Relaxed structures: LaScO3/BaTiO3 on CaSnO3(001)

Each layer is strained to the substrate's lattice, and an alloy is one ordered cell. In a superlattice, the layers' middles were held while the interfaces relaxed.

Bulk LaScO3, strained in its (001) plane, started from a⁻a⁻c⁺ tilts (LaScO3), relaxed in r2SCAN:
{"group": "Pnma", "cell": {"a": 5.593, "b": 8.274, "c": 5.593}, "sites": [["La", "4c", 0.0377, 0.75, 0.4889], ["O", "4c", 0.0246, 0.25, 0.0923], ["O", "8d", 0.2025, 0.0514, 0.703], ["Sc", "4a", 0, 0, 0]]}

Bulk LaScO3, strained in its (001) plane, started from a⁻a⁻c⁻ tilts (LaScO3), relaxed in r2SCAN:
{"group": "C2/c", "cell": {"a": 9.88, "b": 5.593, "c": 5.593, "beta": 123.38}, "sites": [["La", "4e", 0, 0.2523, 0.75], ["O", "4e", 0, 0.324, 0.25], ["O", "8f", 0.2136, 0.0579, 0.1563], ["Sc", "4d", 0.25, 0.25, 0.5]]}

A superlattice of the two layers (11 Ba, 13 La, 72 O, 13 Sc and 11 Ti atoms), relaxed in r2SCAN:
120
Lattice="5.593 0 0 0 5.593 0 0 0 49.019" pbc="T T T"
O 4.165 1.293 0.02
O 4.331 4.161 0.017
O 0.099 0.009 1.947
Ba 2.822 0.001 2.004
Ba 5.589 2.798 2.005
O 2.705 2.803 2.078
Ti 0.087 0.005 4.035
O 1.358 1.378 4.043
O 4.164 1.406 3.987
Ti 2.862 2.801 3.993
O 1.351 4.206 4.042
O 4.156 4.192 3.987
Ba 2.812 0.001 6.04
O 5.577 0.001 6.027
Ba 0.008 2.798 6.041
O 2.796 2.797 6.056
Ti 0 0 8.046
O 1.398 1.398 8.046
O 4.195 1.398 8.046
Ti 2.796 2.796 8.046
O 1.398 4.195 8.046
O 4.195 4.195 8.046
O 0 0 10.058
Ba 2.796 0 10.058
Ba 0 2.796 10.058
O 2.796 2.796 10.058
Ti 0 0 12.07
O 1.398 1.398 12.07
O 4.195 1.398 12.07
Ti 2.796 2.796 12.07
O 1.398 4.195 12.07
O 4.195 4.195 12.07
O 0 0 14.081
Ba 2.797 0 14.081
Ba 0 2.797 14.081
O 2.797 2.797 14.081
Ti 0.075 0.004 16.099
O 1.346 1.39 16.095
O 4.147 1.412 16.111
Ti 2.865 2.804 16.099
O 1.35 4.206 16.087
O 4.146 4.184 16.107
Ba 2.798 0.019 18.099
Ba 0.009 2.814 18.11
O 2.744 2.8 18.108
O 0.012 5.575 18.109
O 4.198 1.377 20.049
Ti 5.57 0.081 20.142
Ti 2.817 2.882 20.144
O 4.142 4.2 20.111
O 1.412 1.323 20.22
O 1.422 4.192 20.246
O 2.924 2.647 22.048
O 5.335 0.003 22.063
La 2.826 0.131 22.127
Ba 0.024 2.851 22.167
O 1.801 4.544 23.828
O 1.141 1.659 24.103
Sc 2.781 2.779 24.238
Sc 0.068 5.553 24.233
O 3.925 1.079 24.416
O 4.489 3.903 24.603
La 2.874 5.399 26.213
O 0.487 0.064 26.286
La 5.58 2.579 26.277
O 2.336 2.966 26.28
O 3.937 1.127 27.878
O 4.482 3.912 27.941
Sc 2.82 2.803 28.343
Sc 0.001 5.583 28.34
O 1.142 1.665 28.735
O 1.668 4.455 28.775
La 2.737 0.209 30.403
O 3.319 2.649 30.406
La 0.071 3.006 30.393
O 5.079 5.461 30.407
O 1.135 1.664 32.045
O 1.661 4.461 32.045
Sc 0 0 32.471
Sc 2.796 2.796 32.471
O 3.932 1.132 32.896
O 4.458 3.929 32.896
O 0.516 0.138 34.539
La 5.531 2.586 34.539
O 2.281 2.934 34.539
La 2.858 5.382 34.539
O 3.932 1.132 36.182
O 4.458 3.929 36.182
Sc 0 0 36.608
Sc 2.796 2.796 36.608
O 1.135 1.664 37.033
O 1.661 4.461 37.033
La 2.735 0.211 38.676
O 3.312 2.659 38.676
La 0.062 3.007 38.676
O 5.077 5.455 38.676
O 1.135 1.662 40.32
O 1.659 4.46 40.319
Sc 5.59 0 40.741
Sc 2.797 2.796 40.74
O 3.932 1.134 41.177
O 4.455 3.93 41.178
O 0.506 0.135 42.811
La 5.528 2.581 42.821
O 2.282 2.934 42.805
La 2.854 5.378 42.817
O 3.898 1.097 44.498
O 4.483 3.897 44.508
Sc 2.77 2.787 44.864
Sc 0.015 5.585 44.873
O 1.081 1.707 45.265
O 1.704 4.503 45.269
O 3.213 2.693 46.902
O 5.183 5.516 46.942
La 2.77 0.15 46.96
La 5.591 2.943 46.966
O 1.274 1.454 48.63
O 1.441 4.344 48.625
Ti 5.536 0.03 48.968
Sc 2.805 2.833 48.95
